Relaxed point defects in Ba2BiInS5 (Pnma)

Each is one defect in a periodic cell, named by the atoms that it adds and removes. Nearby atoms may have rearranged, and its site needn't be the most stable one. Unless it was free, the lattice is the bulk crystal's, which may come from another functional.

One interstitial Ba atom (Ba17Bi8In8S40, charge +2), relaxed in r2SCAN+rVV10:
73
Lattice="0 8.9184 9.1647 0 8.9184 -9.1647 -12.3359 8.9184 0" pbc="T T T"
S -9.788 15.523 -8.16
S -0.688 8.535 -7.687
In -7.444 15.419 -7.594
S -6.854 13.616 -6.048
Ba -10.139 17.722 -5.778
Ba -10.146 13.429 -5.699
S -3.602 11.146 -5.575
S -0.212 11.149 -5.239
Bi -6.017 11.149 -4.708
S -12.201 15.576 -4.18
Bi -6.414 15.587 -4.228
S -8.864 20.067 -3.701
Ba -2.235 8.944 -3.534
S -8.845 11.148 -3.511
Ba -2.236 13.351 -3.535
S -8.856 15.59 -3.48
In -11.25 20.068 -3.266
In -11.21 11.15 -3.016
S -5.713 18.191 -3.049
S -5.537 9.242 -2.801
S -5.538 13.054 -2.803
S -11.563 18.145 -1.742
S -11.561 21.989 -1.74
S -11.686 13.027 -1.53
In -4.846 11.15 -1.423
S -2.423 11.149 -1.291
S -2.703 6.651 -1.178
S -2.701 15.645 -1.177
Ba -8.373 17.943 -1.239
Ba -8.372 22.191 -1.238
Ba -8.426 8.897 -1.142
Ba -8.427 13.396 -1.144
S -6.134 6.47 -0.441
Bi -0.253 6.653 -0.442
Bi -0.25 15.644 -0.444
S -6.136 15.825 -0.442
Bi -11.761 20.066 0.051
Bi -12.065 11.148 0.396
S -6.289 20.067 0.407
S -5.702 11.15 0.823
Ba -4.249 8.36 0.963
Ba -4.247 13.94 0.968
S -9.787 15.69 1.003
S -9.581 11.147 1.059
S -9.498 20.065 1.072
Ba -4.005 4.361 1.198
Ba -4.007 17.938 1.196
S -0.699 8.557 1.438
S -0.699 13.742 1.439
S -0.687 4.843 1.478
In -7.444 15.796 1.571
Ba -2.188 11.148 1.772
In -1.183 6.715 2.999
S -6.859 8.449 2.973
S -6.859 13.849 2.974
In -1.182 15.584 3.001
S -6.855 17.6 3.116
Ba -10.137 13.494 3.384
S -3.555 6.661 3.534
S -3.556 15.639 3.536
Ba -10.147 17.785 3.466
S -0.138 11.147 4.114
S -3.644 11.147 4.167
Bi -6.184 11.149 4.259
Bi -6.416 15.627 4.936
S -12.202 15.639 4.984
S -8.857 15.626 5.683
Ba -2.236 8.929 5.82
Ba -2.236 13.367 5.819
S -5.711 13.025 6.114
In -5 11.149 7.558
S -11.685 18.188 7.633
S -2.645 11.148 8.163

One interstitial Ba atom (Ba17Bi8In8S40, charge +1, atomic moments summing to 0.7 μB), loosely relaxed in r2SCAN+rVV10:
73
Lattice="0 8.9184 9.1647 0 8.9184 -9.1647 -12.3359 8.9184 0" pbc="T T T"
S -9.772 15.564 -8.13
S -0.716 8.54 -7.645
In -7.425 15.534 -7.604
S -6.853 13.699 -6.089
S -3.544 11.147 -5.694
Ba -10.215 17.697 -5.676
Ba -10.122 13.433 -5.647
S -0.236 11.143 -5.148
Bi -5.968 11.147 -4.909
S -12.286 15.454 -4.183
Bi -6.411 15.576 -4.218
S -8.857 20.066 -3.576
Ba -2.23 8.94 -3.527
S -8.765 11.149 -3.481
Ba -2.229 13.354 -3.528
S -8.837 15.556 -3.429
In -11.262 20.063 -3.172
S -5.477 9.248 -3.024
S -5.475 13.043 -3.02
S -5.654 18.207 -3.04
In -11.089 11.155 -2.864
S -11.574 17.907 -1.931
S -11.577 22.219 -1.931
In -4.998 11.144 -1.545
S -11.637 13.014 -1.423
Ba -8.377 17.899 -1.178
Ba -8.376 22.236 -1.181
S -2.719 6.684 -1.144
Ba -8.395 8.977 -1.075
S -2.61 11.146 -1.077
Ba -8.393 13.319 -1.074
S -2.723 15.612 -1.148
Bi -0.234 6.633 -0.493
Bi -0.238 15.666 -0.503
S -6.097 6.63 -0.435
S -6.101 15.669 -0.437
Bi -11.413 20.065 -0.155
S -6.354 11.145 0.42
Bi -12.127 11.15 0.521
S -6.27 20.067 0.451
Ba -4.262 8.675 1.033
Ba -4.268 13.62 1.027
S -9.773 15.651 1.04
Ba -3.985 4.477 1.144
Ba -3.985 17.82 1.141
S -9.682 11.148 1.246
S -0.52 8.501 1.392
S -0.518 13.801 1.383
S -9.402 20.067 1.378
S -0.717 4.839 1.531
In -7.426 15.681 1.561
Ba -1.601 11.154 1.874
In -1.212 6.765 2.969
S -6.916 8.523 3.03
S -6.917 13.768 3.023
In -1.213 15.535 2.961
S -6.854 17.516 3.073
S -3.589 6.748 3.487
Ba -10.217 13.515 3.49
S -3.589 15.548 3.48
Ba -10.123 17.784 3.522
S -3.837 11.148 3.6
Bi -6.325 11.147 4.293
S -0.137 11.153 4.366
Bi -6.411 15.636 4.94
S -12.285 15.765 4.989
S -8.837 15.656 5.731
Ba -2.327 8.965 5.771
Ba -2.326 13.338 5.77
S -5.655 13.009 6.123
In -5.016 11.15 7.6
S -11.639 18.211 7.738
S -2.636 11.151 8.1

One interstitial Bi atom (Ba16Bi9In8S40, charge +5), loosely relaxed in r2SCAN+rVV10:
73
Lattice="0 8.9184 9.1647 0 8.9184 -9.1647 -12.3359 8.9184 0" pbc="T T T"
S -9.722 15.462 -8.185
In -7.363 15.425 -7.65
S -0.662 8.422 -7.603
S -6.768 13.619 -6.092
Ba -10.144 17.62 -5.842
S -3.556 11.142 -5.678
Ba -10.023 13.404 -5.641
S -0.274 11.136 -5.3
Bi -5.91 11.143 -4.729
Bi -6.347 15.528 -4.25
S -12.177 15.473 -4.109
S -8.757 20.064 -3.692
Ba -2.207 8.919 -3.525
Ba -2.202 13.359 -3.528
S -8.807 15.452 -3.535
In -11.169 20.055 -3.46
S -8.796 11.143 -3.431
S -5.675 18.237 -3.194
S -5.36 9.24 -2.866
S -5.356 13.04 -2.857
In -11.111 11.137 -2.816
S -11.585 18.156 -1.891
S -11.584 21.96 -1.892
In -5.373 20.058 -1.615
In -4.886 11.134 -1.398
S -11.88 12.954 -1.404
Ba -8.406 17.703 -1.423
Ba -8.404 22.417 -1.416
S -2.666 6.686 -1.104
S -2.664 15.588 -1.103
Ba -8.346 8.958 -1.05
Ba -8.344 13.324 -1.042
S -2.459 11.144 -0.705
S -6.032 6.556 -0.473
S -6.033 15.734 -0.476
Bi -0.211 6.607 -0.441
Bi -0.208 15.67 -0.439
Bi -11.65 20.059 -0.192
S -6.284 11.135 0.542
S -6.877 20.064 0.492
Bi -12.222 11.142 0.612
S -8.987 20.053 0.876
Ba -4.173 13.635 1.049
S -9.725 15.739 0.983
Ba -4.165 8.645 1.061
S -9.737 11.142 1.143
Ba -3.942 4.554 1.247
Ba -3.941 17.724 1.25
S -0.584 8.651 1.438
S -0.573 13.627 1.434
In -7.365 15.783 1.512
S -0.664 4.939 1.564
Bi -1.574 11.141 2.14
S -6.865 8.435 2.99
S -6.87 13.845 2.982
In -1.128 6.851 3.058
In -1.129 15.428 3.052
S -6.77 17.581 3.074
Ba -10.146 13.579 3.329
Ba -10.029 17.797 3.522
S -3.495 6.779 3.602
S -3.604 11.125 3.641
S -3.494 15.49 3.595
Bi -6.344 11.143 4.089
S -12.294 20.059 4.206
Bi -6.344 15.667 4.909
S -12.173 15.73 5.057
S -8.805 15.743 5.625
Ba -2.326 8.94 5.902
Ba -2.327 13.335 5.899
S -5.675 12.967 5.974
S -11.881 18.244 7.764
S -3.112 11.139 8.37

One interstitial Bi atom (Ba16Bi9In8S40, charge +3), loosely relaxed in r2SCAN+rVV10:
73
Lattice="0 8.9184 9.1647 0 8.9184 -9.1647 -12.3359 8.9184 0" pbc="T T T"
S -9.752 15.491 -8.152
S -0.676 8.478 -7.66
In -7.395 15.459 -7.618
S -6.823 13.639 -6.078
Ba -10.158 17.668 -5.784
Ba -10.075 13.413 -5.661
S -3.516 11.14 -5.639
S -0.226 11.136 -5.214
Bi -5.919 11.139 -4.799
Bi -6.39 15.557 -4.219
S -12.211 15.535 -4.15
S -8.767 20.056 -3.695
Ba -2.221 8.952 -3.474
S -8.803 11.138 -3.489
Ba -2.22 13.33 -3.486
S -8.827 15.552 -3.465
In -11.187 20.055 -3.308
S -5.57 18.229 -3.175
S -5.42 9.246 -2.908
In -11.123 11.133 -2.882
S -5.418 13.035 -2.909
S -11.517 18.14 -1.79
S -11.514 21.987 -1.801
S -11.724 13.003 -1.454
In -5.007 11.14 -1.412
Ba -8.293 17.901 -1.242
Ba -8.29 22.216 -1.242
S -2.676 6.67 -1.138
Ba -8.388 8.933 -1.069
Ba -8.386 13.343 -1.069
S -2.682 15.606 -1.146
S -2.624 11.142 -0.745
S -6.059 15.705 -0.452
Bi -0.231 15.657 -0.454
S -6.062 6.573 -0.445
Bi -0.222 6.623 -0.448
Bi -11.697 20.07 -0.021
S -6.257 20.054 0.391
Bi -12.176 11.145 0.517
S -6.378 11.136 0.532
S -9.743 15.7 1.014
S -9.464 20.067 1.041
Ba -4.205 8.635 1.053
Ba -4.211 13.643 1.053
Ba -3.98 4.436 1.161
S -9.713 11.144 1.154
Ba -3.98 17.84 1.163
S -0.671 4.882 1.51
S -0.671 8.598 1.458
S -0.674 13.68 1.461
In -7.385 15.734 1.544
Bi -1.637 11.138 2.042
In -1.187 6.749 3.025
S -6.878 8.462 3.008
S -6.881 13.812 3.01
In -1.189 15.538 3.026
S -6.822 17.554 3.085
Ba -10.16 13.529 3.391
S -3.548 6.686 3.541
S -3.55 15.595 3.546
Ba -10.074 17.791 3.495
S -3.642 11.146 3.563
Bi -6.323 11.139 4.182
S -0.076 11.14 4.212
Bi -6.387 15.64 4.944
S -12.21 15.672 5.015
S -8.826 15.645 5.695
Ba -2.256 8.929 5.803
Ba -2.257 13.356 5.802
S -5.575 12.968 5.992
In -4.995 11.138 7.541
S -11.725 18.195 7.721
S -2.634 11.142 8.1

One interstitial Bi atom (Ba16Bi9In8S40, charge +4, atomic moments summing to 0.7 μB), loosely relaxed in r2SCAN+rVV10:
73
Lattice="0 8.9184 9.1647 0 8.9184 -9.1647 -12.3359 8.9184 0" pbc="T T T"
S -9.743 15.486 -8.167
S -0.682 8.466 -7.639
In -7.387 15.455 -7.633
S -6.801 13.639 -6.089
Ba -10.157 17.664 -5.808
S -3.543 11.142 -5.672
Ba -10.052 13.434 -5.637
S -0.252 11.14 -5.215
Bi -5.925 11.141 -4.772
Bi -6.365 15.54 -4.237
S -12.198 15.536 -4.122
S -8.768 20.06 -3.709
Ba -2.226 8.948 -3.48
S -8.81 11.14 -3.473
Ba -2.223 13.337 -3.49
S -8.818 15.511 -3.503
In -11.184 20.056 -3.335
S -5.603 18.231 -3.194
S -5.409 9.249 -2.896
In -11.129 11.134 -2.872
S -5.407 13.033 -2.894
S -11.528 18.16 -1.776
S -11.527 21.961 -1.78
In -4.973 11.139 -1.4
S -11.798 12.982 -1.447
Ba -8.324 17.795 -1.351
Ba -8.322 22.322 -1.346
S -2.681 6.674 -1.127
Ba -8.384 8.947 -1.065
Ba -8.38 13.334 -1.062
S -2.682 15.599 -1.125
S -2.578 11.142 -0.742
S -6.054 6.578 -0.46
S -6.054 15.705 -0.462
Bi -0.226 6.612 -0.446
Bi -0.23 15.661 -0.44
Bi -11.556 20.062 -0.019
S -6.443 20.057 0.44
Bi -12.208 11.142 0.54
S -6.359 11.139 0.541
S -9.742 15.712 0.998
S -9.205 20.059 0.96
Ba -4.196 8.639 1.055
S -9.738 11.143 1.14
Ba -4.202 13.641 1.054
Ba -3.976 4.497 1.201
Ba -3.978 17.784 1.204
S -0.679 4.896 1.525
S -0.631 8.61 1.456
S -0.632 13.669 1.463
In -7.386 15.746 1.529
Bi -1.61 11.137 2.043
In -1.163 6.774 3.042
S -6.875 8.455 3.005
S -6.878 13.824 3.004
In -1.165 15.51 3.046
S -6.802 17.557 3.077
Ba -10.159 13.536 3.359
Ba -10.05 17.765 3.524
S -3.527 6.722 3.564
S -3.613 11.137 3.586
S -3.528 15.557 3.567
Bi -6.323 11.142 4.129
S -0.026 11.138 4.183
Bi -6.367 15.656 4.928
S -12.197 15.668 5.039
S -8.82 15.685 5.662
Ba -2.279 8.928 5.836
Ba -2.278 13.348 5.831
S -5.603 12.969 5.974
In -5.155 11.139 7.533
S -11.799 18.215 7.725
S -2.835 11.14 8.222

One interstitial Bi atom (Ba16Bi9In8S40, charge +2, atomic moments summing to 0.7 μB), relaxed in r2SCAN+rVV10:
73
Lattice="0 8.9184 9.1647 0 8.9184 -9.1647 -12.3359 8.9184 0" pbc="T T T"
S -9.773 15.505 -8.133
S -0.691 8.49 -7.639
In -7.414 15.477 -7.614
S -6.839 13.654 -6.086
Ba -10.151 17.686 -5.753
S -3.539 11.143 -5.656
Ba -10.105 13.398 -5.661
S -0.182 11.14 -5.191
Bi -5.957 11.142 -4.818
S -12.201 15.524 -4.18
Bi -6.387 15.568 -4.23
S -8.774 20.06 -3.677
Ba -2.21 8.947 -3.532
S -8.787 11.139 -3.466
Ba -2.209 13.336 -3.535
S -8.823 15.559 -3.463
In -11.185 20.058 -3.24
S -5.584 18.208 -3.114
S -5.461 9.235 -2.946
In -11.139 11.136 -2.898
S -5.462 13.045 -2.942
S -11.521 18.12 -1.755
S -11.521 22.006 -1.76
In -4.91 11.137 -1.494
S -11.669 13.023 -1.427
S -2.499 11.144 -1.176
S -2.696 15.618 -1.153
Ba -8.319 17.916 -1.224
Ba -8.319 22.203 -1.223
S -2.692 6.662 -1.15
Ba -8.361 8.946 -1.089
Ba -8.36 13.331 -1.085
S -6.092 6.563 -0.452
S -6.088 15.718 -0.454
Bi -0.244 6.638 -0.428
Bi -0.249 15.639 -0.426
Bi -11.77 20.066 0.047
S -6.269 20.06 0.404
Bi -12.116 11.142 0.504
S -6.218 11.135 0.51
Ba -4.207 8.601 0.992
Ba -4.203 13.673 0.984
S -9.769 15.69 1.028
S -9.506 20.064 1.082
Ba -3.989 4.438 1.172
S -9.652 11.142 1.159
Ba -3.987 17.843 1.172
S -0.737 13.647 1.449
S -0.69 4.872 1.525
S -0.724 8.629 1.455
In -7.411 15.721 1.548
Bi -1.905 11.129 1.945
In -1.2 6.762 3.014
S -6.868 8.483 2.997
S -6.869 13.792 2.99
In -1.202 15.515 3.009
S -6.839 17.544 3.076
Ba -10.151 13.514 3.414
S -3.566 6.703 3.517
S -3.568 15.578 3.514
Ba -10.102 17.8 3.495
S -3.536 11.144 3.925
Bi -6.213 11.14 4.222
S -0.071 11.139 4.226
Bi -6.386 15.628 4.929
S -12.2 15.676 4.988
S -8.823 15.637 5.697
Ba -2.193 8.928 5.836
Ba -2.191 13.354 5.834
S -5.585 12.992 6.051
In -4.982 11.14 7.562
S -11.669 18.177 7.744
S -2.626 11.142 8.155

One interstitial In atom (Ba16Bi8In9S40, charge +3), loosely relaxed in r2SCAN+rVV10:
73
Lattice="0 8.9184 9.1647 0 8.9184 -9.1647 -12.3359 8.9184 0" pbc="T T T"
S -9.746 15.482 -8.138
S -0.664 8.422 -7.633
In -7.386 15.459 -7.601
S -6.801 13.642 -6.058
Ba -10.149 17.65 -5.759
Ba -10.067 13.395 -5.667
S -3.502 11.143 -5.631
S -0.198 11.143 -5.213
Bi -5.899 11.143 -4.766
Bi -6.381 15.556 -4.197
S -12.199 15.513 -4.142
S -8.723 20.061 -3.686
Ba -2.194 8.95 -3.491
S -8.83 11.141 -3.47
Ba -2.191 13.342 -3.503
S -8.817 15.543 -3.445
In -11.145 20.06 -3.308
S -5.54 18.234 -3.17
S -5.381 9.26 -2.876
In -11.173 11.133 -2.912
S -5.378 13.026 -2.875
S -11.509 18.141 -1.802
S -11.507 21.989 -1.808
In -4.978 11.142 -1.361
S -11.721 13.005 -1.432
Ba -8.283 17.902 -1.233
Ba -8.282 22.224 -1.232
S -2.669 6.673 -1.14
Ba -8.386 8.942 -1.055
Ba -8.383 13.339 -1.054
S -2.672 15.602 -1.14
S -2.606 11.144 -0.596
Bi -0.227 6.621 -0.475
Bi -0.234 15.651 -0.465
S -6.05 6.584 -0.425
S -6.049 15.701 -0.429
Bi -11.697 20.067 -0.012
S -6.248 20.061 0.404
Bi -12.174 11.144 0.544
S -6.396 11.14 0.552
S -9.742 15.72 1.024
S -9.45 20.067 1.036
Ba -4.206 8.658 1.104
Ba -4.207 13.628 1.104
Ba -3.97 4.449 1.169
S -9.718 11.145 1.173
Ba -3.972 17.835 1.172
S -0.66 4.945 1.531
S -0.701 8.772 1.529
S -0.706 13.518 1.535
In -7.381 15.743 1.562
In -1.671 11.137 2.002
In -1.176 6.835 3.021
S -6.884 8.461 3.039
S -6.888 13.82 3.037
In -1.18 15.461 3.03
S -6.802 17.559 3.105
Ba -10.152 13.557 3.41
S -3.554 11.14 3.497
Ba -10.065 17.815 3.487
S -3.531 6.686 3.563
S -3.535 15.6 3.568
Bi -6.263 11.142 4.174
S -0.091 11.149 4.168
Bi -6.382 15.647 4.966
S -12.198 15.704 5.015
S -8.819 15.66 5.716
Ba -2.253 8.955 5.789
Ba -2.252 13.327 5.781
S -5.541 12.97 5.994
In -4.988 11.142 7.554
S -11.725 18.196 7.74
S -2.626 11.143 8.115

One interstitial In atom (Ba16Bi8In9S40, charge +1), loosely relaxed in r2SCAN+rVV10:
73
Lattice="0 8.9184 9.1647 0 8.9184 -9.1647 -12.3359 8.9184 0" pbc="T T T"
S -9.68 15.634 -8.115
S -0.673 8.536 -7.633
In -7.313 15.677 -7.582
S -6.805 13.759 -6.133
S -3.448 11.134 -5.801
Ba -10.09 13.413 -5.747
Ba -10.23 17.682 -5.658
Bi -5.905 11.133 -5.108
S -0.104 11.127 -5.004
S -12.174 15.57 -4.167
Bi -6.333 15.557 -4.176
S -8.768 11.134 -3.586
Ba -2.138 8.95 -3.497
Ba -2.133 13.315 -3.508
S -8.722 20.047 -3.523
S -8.794 15.589 -3.447
S -5.442 9.257 -3.188
S -5.435 13.004 -3.189
In -11.14 11.133 -3.07
In -11.097 20.049 -3.026
S -5.348 18.041 -2.801
In -4.85 11.125 -1.765
S -11.706 12.997 -1.565
S -11.587 18.158 -1.547
S -11.585 21.941 -1.548
In -4.98 20.044 -1.407
S -2.616 6.709 -1.152
Ba -8.374 8.94 -1.24
Ba -8.379 13.326 -1.238
S -2.614 15.551 -1.152
S -2.551 11.132 -1.065
Ba -8.326 17.851 -1.086
Ba -8.324 22.248 -1.082
Bi -0.186 6.685 -0.376
S -6.002 6.797 -0.407
S -6.005 15.482 -0.403
Bi -0.184 15.574 -0.373
S -6.249 11.154 0.184
Bi -0.014 2.212 0.259
Bi -12.054 20.048 0.343
S -6.298 20.048 0.559
S -9.814 11.132 1.022
S -9.684 15.547 1.045
Ba -3.96 4.58 1.108
Ba -3.907 8.874 1.097
Ba -3.911 13.393 1.085
Ba -3.959 17.684 1.122
S -9.626 20.051 1.118
S -0.677 4.807 1.53
S -0.634 8.567 1.507
S -0.631 13.69 1.51
In -7.317 15.507 1.587
In -7.674 11.12 2.336
In -1.164 6.712 3.01
In -1.165 15.549 3.009
S -6.81 17.418 3.042
S -6.823 8.592 3.151
S -6.84 13.671 3.156
Ba -10.092 17.767 3.415
S -3.533 6.726 3.52
S -3.448 11.137 3.467
Ba -10.226 13.494 3.509
S -3.532 15.534 3.522
S -0.096 11.131 4.096
Bi -5.735 11.139 4.558
S -12.168 15.613 4.995
Bi -6.339 15.616 4.994
Ba -2.147 8.954 5.718
Ba -2.151 13.303 5.721
S -8.8 15.591 5.726
S -5.349 13.142 6.376
S -11.701 18.184 7.599
S -2.57 11.129 8.119

One interstitial In atom (Ba16Bi8In9S40, charge +4, atomic moments summing to 0.7 μB), relaxed in r2SCAN+rVV10:
73
Lattice="0 8.9184 9.1647 0 8.9184 -9.1647 -12.3359 8.9184 0" pbc="T T T"
S -9.739 15.464 -8.151
S -0.666 8.386 -7.61
In -7.378 15.448 -7.615
S -6.775 13.639 -6.065
Ba -10.148 17.632 -5.783
S -3.528 11.145 -5.672
Ba -10.041 13.397 -5.644
S -0.233 11.144 -5.238
Bi -5.898 11.145 -4.737
Bi -6.358 15.543 -4.214
S -12.186 15.486 -4.123
S -8.732 20.065 -3.703
Ba -2.19 8.929 -3.528
Ba -2.191 13.355 -3.528
S -8.809 15.493 -3.486
S -8.832 11.143 -3.446
In -11.15 20.064 -3.362
S -5.587 18.234 -3.175
S -5.352 9.26 -2.863
In -11.175 11.138 -2.89
S -5.352 13.025 -2.857
S -11.533 18.156 -1.827
S -11.533 21.969 -1.824
In -4.924 11.139 -1.352
S -11.791 12.983 -1.406
Ba -8.329 17.797 -1.34
Ba -8.327 22.327 -1.334
S -2.668 6.688 -1.125
S -2.667 15.595 -1.124
Ba -8.38 8.952 -1.047
Ba -8.378 13.333 -1.043
S -2.543 11.144 -0.552
Bi -0.225 6.621 -0.476
Bi -0.225 15.662 -0.47
S -6.045 6.588 -0.439
S -6.044 15.703 -0.44
Bi -11.599 20.061 -0.049
S -6.366 11.14 0.55
S -6.435 20.061 0.458
Bi -12.2 11.145 0.59
S -9.24 20.061 0.939
S -9.739 15.741 1.011
Ba -4.19 8.663 1.106
Ba -4.192 13.621 1.099
Ba -3.968 4.51 1.202
S -9.735 11.144 1.171
Ba -3.966 17.777 1.206
S -0.651 8.814 1.52
S -0.647 13.472 1.522
In -7.378 15.762 1.548
S -0.664 4.98 1.551
In -1.656 11.143 2.047
In -1.149 6.889 3.035
S -6.881 8.451 3.032
S -6.882 13.834 3.026
In -1.151 15.396 3.039
S -6.774 17.565 3.103
Ba -10.148 13.574 3.381
S -3.54 11.142 3.544
Ba -10.04 17.806 3.515
S -3.507 6.735 3.58
S -3.51 15.546 3.58
Bi -6.266 11.145 4.136
S -0.05 11.143 4.165
Bi -6.36 15.657 4.95
S -12.187 15.721 5.04
S -8.811 15.707 5.679
Ba -2.284 8.962 5.834
Ba -2.281 13.321 5.832
S -5.587 12.97 5.994
In -5.148 11.139 7.56
S -11.792 18.221 7.763
S -2.82 11.142 8.238

One interstitial In atom (Ba16Bi8In9S40, charge +2, atomic moments summing to 0.7 μB), relaxed in r2SCAN+rVV10:
73
Lattice="0 8.9184 9.1647 0 8.9184 -9.1647 -12.3359 8.9184 0" pbc="T T T"
S -9.681 15.62 -8.138
S -0.683 8.511 -7.625
In -7.32 15.697 -7.614
S -6.808 13.801 -6.134
S -3.483 11.132 -5.775
Ba -10.103 13.395 -5.756
Ba -10.278 17.649 -5.67
Bi -5.945 11.133 -5.127
S -0.145 11.129 -5.041
S -12.18 15.542 -4.159
Bi -6.355 15.559 -4.176
S -8.739 20.052 -3.694
S -8.761 11.134 -3.569
Ba -2.152 8.941 -3.508
Ba -2.149 13.323 -3.516
S -8.801 15.587 -3.458
S -5.493 9.258 -3.185
S -5.491 13.006 -3.182
In -11.105 20.049 -3.088
In -11.128 11.13 -3.036
S -5.325 18.085 -2.79
In -4.892 11.129 -1.758
S -11.573 18.16 -1.596
S -11.572 21.941 -1.597
S -11.679 12.977 -1.5
In -4.952 20.044 -1.337
Ba -8.375 8.934 -1.244
Ba -8.375 13.332 -1.239
S -2.617 6.71 -1.143
S -2.586 11.133 -1.089
S -2.616 15.549 -1.142
Ba -8.334 17.856 -1.111
Ba -8.332 22.244 -1.103
Bi -0.183 6.693 -0.378
S -5.997 6.781 -0.433
S -5.998 15.491 -0.43
Bi -0.182 15.567 -0.375
Bi -0.037 2.213 0.316
S -6.226 11.137 0.263
Bi -12.051 20.05 0.291
S -6.309 20.045 0.594
S -9.683 15.561 1.026
Ba -3.958 4.603 1.145
Ba -3.885 8.873 1.084
S -9.74 11.133 1.094
Ba -3.889 13.394 1.083
S -9.629 20.051 1.084
Ba -3.956 17.659 1.153
S -0.683 4.83 1.538
S -0.623 8.584 1.497
S -0.624 13.673 1.5
In -7.322 15.489 1.552
In -7.666 11.13 2.377
In -1.172 6.743 3.014
In -1.172 15.516 3.015
S -6.808 17.377 3.038
S -6.852 8.672 3.085
S -6.85 13.593 3.087
Ba -10.101 17.786 3.405
S -3.538 6.756 3.534
S -3.368 11.135 3.5
Ba -10.278 13.532 3.497
S -3.538 15.506 3.538
S -0.074 11.128 4.125
Bi -5.631 11.137 4.589
S -12.178 15.641 5.004
Bi -6.355 15.617 4.992
Ba -2.112 13.299 5.749
S -8.802 15.589 5.71
Ba -2.114 8.962 5.751
S -5.324 13.097 6.384
S -11.678 18.204 7.667
S -2.528 11.132 8.185

S in place of one Ba atom (Ba15Bi8In8S41, charge +2), loosely relaxed in r2SCAN+rVV10:
72
Lattice="0 8.9184 9.1647 0 8.9184 -9.1647 -12.3359 8.9184 0" pbc="T T T"
S -9.83 16.035 -7.924
S -0.369 8.507 -7.61
S -10.686 17.709 -6.89
S -6.944 13.856 -6.14
S -3.514 11.146 -5.77
Ba -10.14 13.535 -5.568
S -0.196 11.14 -5.064
Bi -5.953 11.162 -5.001
Bi -6.381 15.649 -4.161
S -12.259 15.489 -4.051
S -8.793 11.193 -3.597
Ba -2.205 13.243 -3.513
Ba -2.182 8.958 -3.436
S -8.791 15.634 -3.379
S -8.672 20.171 -3.403
In -11.028 19.73 -3.274
S -5.49 9.299 -3.117
S -5.469 13.019 -3.106
In -11.151 11.111 -3.021
S -5.389 18.214 -2.938
S -11.624 21.832 -1.72
In -5.051 11.153 -1.554
S -11.627 18.129 -1.541
S -11.545 12.977 -1.422
Ba -8.305 9.016 -1.323
Ba -8.259 13.41 -1.261
S -2.695 6.686 -1.067
S -2.584 15.586 -1.094
Ba -8.364 17.891 -1.121
Ba -8.333 22.213 -1.088
S -2.688 11.147 -1.001
Bi -0.12 15.324 -0.658
S -6.175 6.771 -0.406
S -5.979 15.593 -0.411
Bi -0.244 6.693 -0.327
Bi -0.118 2.307 0.262
Bi -12.087 20.063 0.266
S -6.457 11.164 0.394
S -6.311 20.096 0.528
Ba -3.952 13.419 1.132
S -9.717 15.492 1.083
S -9.687 20.148 1.124
Ba -4.015 4.605 1.186
Ba -3.958 8.919 1.193
Ba -4.091 17.767 1.155
S -0.558 13.738 1.445
S -9.863 10.438 1.484
S -0.673 4.805 1.584
S -0.65 8.579 1.555
In -7.349 15.543 1.55
In -7.303 6.941 1.672
S -6.848 17.455 3.026
In -1.154 6.712 3.067
S -6.847 13.685 3.081
In -1.091 15.497 3.06
S -6.73 8.686 3.184
Ba -10.133 17.827 3.37
S -3.504 11.205 3.473
S -3.47 15.665 3.454
S -3.516 6.708 3.577
Ba -10.146 13.458 3.655
S -0.154 11.194 4.183
Bi -5.924 11.184 4.323
Bi -6.371 15.604 4.92
S -12.17 15.652 5.066
Ba -2.183 9 5.704
Ba -2.212 13.313 5.75
S -8.803 15.615 5.72
S -5.417 13.091 6.244
In -5.028 11.187 7.704
S -11.689 18.217 7.696
S -2.568 11.119 8.231

S in place of one Ba atom (Ba15Bi8In8S41, charge +4), relaxed in r2SCAN+rVV10:
72
Lattice="0 8.9184 9.1647 0 8.9184 -9.1647 -12.3359 8.9184 0" pbc="T T T"
S -0.898 8.407 -7.951
In -7.573 15.887 -7.458
S -10.089 16.5 -7.433
S -9.959 18.296 -6.275
In -0.839 6.771 -6.136
S -7.008 13.931 -6.088
Ba -10.178 13.325 -5.815
S -3.335 11.075 -5.672
S -11.853 18.83 -5.49
Bi -5.84 11.114 -5.005
Bi -5.921 15.734 -4.414
S -11.984 15.385 -3.918
S -9.95 15.792 -3.756
S -8.782 11.238 -3.672
Ba -2.287 13.289 -3.459
S -8.641 20.076 -3.509
Ba -2.332 8.857 -3.235
S -5.492 13.09 -3.193
In -10.931 19.511 -3.212
S -5.533 9.365 -3.032
In -11.133 11.223 -2.999
S -5.421 18.203 -2.96
S -11.75 21.619 -2.058
In -5.105 11.309 -1.542
Ba -8.322 13.567 -1.481
S -11.77 18.003 -1.516
Ba -8.335 9.127 -1.298
S -11.485 12.92 -1.251
S -2.727 15.506 -1.238
Ba -8.314 22.184 -1.227
S -2.7 6.572 -1.032
S -2.749 11.178 -0.976
Ba -8.374 17.947 -1.039
Bi -0.295 15.493 -0.589
S -6.086 15.654 -0.493
S -6.361 6.792 -0.343
Bi -0.268 6.563 -0.195
Bi -12.183 20.082 0.128
S -6.544 11.394 0.349
Bi -0.032 2.056 0.36
S -6.303 20.067 0.537
S -9.745 20.139 0.946
Ba -4.035 8.932 1.101
S -9.721 15.55 1.089
Ba -4.046 4.534 1.155
Ba -3.909 13.446 1.221
Ba -4.042 17.694 1.181
S -9.68 10.82 1.485
S -0.517 13.754 1.455
In -7.342 15.535 1.544
S -0.765 8.568 1.573
S -0.747 4.704 1.797
S -6.775 17.446 3.038
In -1.067 6.728 3.118
S -6.625 8.713 3.093
S -6.743 13.751 3.112
Ba -10.118 17.841 3.395
S -3.493 11.141 3.462
S -3.59 6.681 3.579
Ba -10.026 13.526 3.663
S -3.196 15.581 3.714
S -0.142 11.184 4.202
Bi -5.901 11.204 4.331
Bi -6.333 15.643 4.961
S -12.178 15.68 5.129
Ba -2.157 9.042 5.728
Ba -2.205 13.238 5.74
S -8.784 15.665 5.712
S -5.409 13.067 6.273
S -11.617 18.214 7.647
In -4.975 11.141 7.723
S -2.552 11.14 8.231
